Relaxed crystal structures

GeF4 (I-43m), relaxed in optB86b-vdW:
{"group": "I-43m", "cell": {"a": 5.456}, "sites": [["Ge", "2a", 0, 0, 0], ["F", "8c", 0.1808, 0.1808, 0.1808]]}

Ge7PF32 (I-43m), relaxed in optB86b-vdW:
{"group": "I-43m", "cell": {"a": 10.812}, "sites": [["Ge", "6b", 0, 0.5, 0.5], ["Ge", "8c", 0.2457, 0.2457, 0.2457], ["P", "2a", 0, 0, 0], ["F", "8c", 0.1531, 0.1531, 0.1531], ["F", "8c", 0.4194, 0.4194, 0.4194], ["F", "24g", 0.0912, 0.0912, 0.4066], ["F", "24g", 0.1596, 0.1596, 0.6592]]}

Ge7WF32 (R3m), relaxed in optB86b-vdW:
{"group": "R3m", "cell": {"a": 15.583, "c": 9.052}, "sites": [["Ge", "3a", 0, 0, 0], ["Ge", "9b", 0.165, 0.835, 0.3499], ["Ge", "9b", 0.1669, 0.8331, 0.8495], ["W", "3a", 0, 0, 0.543], ["F", "3a", 0, 0, 0.3319], ["F", "3a", 0, 0, 0.8056], ["F", "9b", 0.1056, 0.8944, 0.4166], ["F", "9b", 0.1058, 0.8942, 0.8996], ["F", "9b", 0.161, 0.839, 0.1611], ["F", "9b", 0.1687, 0.8313, 0.6605], ["F", "9b", 0.2644, 0.7356, 0.2365], ["F", "9b", 0.273, 0.727, 0.7208], ["F", "18c", 0.1043, 0.3901, 0.4067], ["F", "18c", 0.1069, 0.3933, 0.9112]]}

HfGe7F32 (I-43m), no spin, relaxed in optB86b-vdW:
{"group": "I-43m", "cell": {"a": 10.753}, "sites": [["Hf", "2a", 0, 0, 0], ["Ge", "6b", 0, 0.5, 0.5], ["Ge", "8c", 0.2472, 0.2472, 0.2472], ["F", "8c", 0.1546, 0.1546, 0.1546], ["F", "8c", 0.3974, 0.3974, 0.3974], ["F", "24g", 0.0909, 0.0909, 0.4069], ["F", "24g", 0.1634, 0.1634, 0.6513]]}

Ge7RuF32 (I-43m), relaxed in optB86b-vdW:
{"group": "I-43m", "cell": {"a": 10.816}, "sites": [["Ge", "6b", 0, 0.5, 0.5], ["Ge", "8c", 0.2461, 0.2461, 0.2461], ["Ru", "2a", 0, 0, 0], ["F", "8c", 0.1546, 0.1546, 0.1546], ["F", "8c", 0.4014, 0.4014, 0.4014], ["F", "24g", 0.0907, 0.0907, 0.4079], ["F", "24g", 0.1632, 0.1632, 0.654]]}

Ge7CF32 (I-43m), relaxed in optB86b-vdW:
{"group": "I-43m", "cell": {"a": 10.825}, "sites": [["Ge", "6b", 0, 0.5, 0.5], ["Ge", "8c", 0.2466, 0.2466, 0.2466], ["C", "2a", 0, 0, 0], ["F", "8c", 0.0713, 0.0713, 0.0713], ["F", "8c", 0.3373, 0.3373, 0.3373], ["F", "24g", 0.0919, 0.0919, 0.5897], ["F", "24g", 0.1539, 0.1539, 0.3346]]}

Ge7CF32 (I-43m), relaxed in r2SCAN:
{"group": "I-43m", "cell": {"a": 10.802}, "sites": [["Ge", "6b", 0, 0.5, 0.5], ["Ge", "8c", 0.2476, 0.2476, 0.2476], ["C", "2a", 0, 0, 0], ["F", "8c", 0.0708, 0.0708, 0.0708], ["F", "8c", 0.3379, 0.3379, 0.3379], ["F", "24g", 0.0914, 0.0914, 0.5895], ["F", "24g", 0.1553, 0.1553, 0.3353]]}

Ge7SiF32 (I-43m), relaxed in optB86b-vdW:
{"group": "I-43m", "cell": {"a": 10.884}, "sites": [["Ge", "6b", 0, 0.5, 0.5], ["Ge", "8c", 0.2478, 0.2478, 0.2478], ["Si", "2a", 0, 0, 0], ["F", "8c", 0.0837, 0.0837, 0.0837], ["F", "8c", 0.3384, 0.3384, 0.3384], ["F", "24g", 0.091, 0.091, 0.5901], ["F", "24g", 0.1568, 0.1568, 0.3377]]}

Ge7AsF32 (I-43m), relaxed in optB86b-vdW:
{"group": "I-43m", "cell": {"a": 10.899}, "sites": [["Ge", "6b", 0, 0.5, 0.5], ["Ge", "8c", 0.2493, 0.2493, 0.2493], ["As", "2a", 0, 0, 0], ["F", "8c", 0.1587, 0.1587, 0.1587], ["F", "8c", 0.4052, 0.4052, 0.4052], ["F", "24g", 0.0904, 0.0904, 0.4092], ["F", "24g", 0.1606, 0.1606, 0.658]]}

SnGe7F32 (I-43m), relaxed in optB86b-vdW:
{"group": "I-43m", "cell": {"a": 10.853}, "sites": [["Sn", "2a", 0, 0, 0], ["Ge", "6b", 0, 0.5, 0.5], ["Ge", "8c", 0.2469, 0.2469, 0.2469], ["F", "8c", 0.1555, 0.1555, 0.1555], ["F", "8c", 0.3986, 0.3986, 0.3986], ["F", "24g", 0.0903, 0.0903, 0.4081], ["F", "24g", 0.1637, 0.1637, 0.6533]]}

ZrGe7F32 (I-43m), relaxed in optB86b-vdW:
{"group": "I-43m", "cell": {"a": 10.789}, "sites": [["Zr", "2a", 0, 0, 0], ["Ge", "6b", 0, 0.5, 0.5], ["Ge", "8c", 0.2472, 0.2472, 0.2472], ["F", "8c", 0.155, 0.155, 0.155], ["F", "8c", 0.3973, 0.3973, 0.3973], ["F", "24g", 0.0907, 0.0907, 0.4072], ["F", "24g", 0.1637, 0.1637, 0.6516]]}

InGe7F32 (I-43m), relaxed in optB86b-vdW:
{"group": "I-43m", "cell": {"a": 10.808}, "sites": [["In", "2a", 0, 0, 0], ["Ge", "6b", 0, 0.5, 0.5], ["Ge", "8c", 0.2481, 0.2481, 0.2481], ["F", "8c", 0.156, 0.156, 0.156], ["F", "8c", 0.3924, 0.3924, 0.3924], ["F", "24g", 0.0906, 0.0906, 0.4076], ["F", "24g", 0.1634, 0.1634, 0.6515]]}
